Relaxed crystal structures

TaMn2 (Cm), no spin, relaxed in r2SCAN:
{"group": "Cm", "cell": {"a": 8.232, "b": 14.452, "c": 7.827, "beta": 90.14}, "sites": [["Ta", "2a", 0, 0, 0], ["Ta", "2a", 0.0151, 0, 0.6206], ["Ta", "2a", 0.3234, 0, 0.1483], ["Ta", "2a", 0.6553, 0, 0.5608], ["Ta", "4b", 0.3283, 0.3328, 0.1205], ["Ta", "4b", 0.3308, 0.331, 0.4988], ["Ta", "4b", 0.4818, 0.1647, 0.6253], ["Ta", "4b", 0.4901, 0.1642, 0.0043], ["Mn", "2a", 0.3228, 0, 0.5057], ["Mn", "2a", 0.4752, 0, 0.8232], ["Mn", "2a", 0.6612, 0, 0.0616], ["Mn", "2a", 0.8386, 0, 0.304], ["Mn", "4b", 0.0689, 0.4094, 0.3033], ["Mn", "4b", 0.0757, 0.0802, 0.3157], ["Mn", "4b", 0.0788, 0.2495, 0.3147], ["Mn", "4b", 0.1594, 0.1686, 0.0639], ["Mn", "4b", 0.1601, 0.1666, 0.5655], ["Mn", "4b", 0.2402, 0.2527, 0.812], ["Mn", "4b", 0.2492, 0.0823, 0.8157], ["Mn", "4b", 0.2519, 0.4116, 0.8192], ["Mn", "4b", 0.3336, 0.1653, 0.3168], ["Mn", "4b", 0.4867, 0.3333, 0.813]]}

Nb2ReMn3 (P63/mmc), relaxed in r2SCAN:
{"group": "P6_3/mmc", "cell": {"a": 4.981, "c": 8.273}, "sites": [["Nb", "4f", "1/3", "2/3", 0.0672], ["Re", "2a", 0, 0, 0], ["Mn", "6h", 0.8278, 0.6556, 0.25]]}
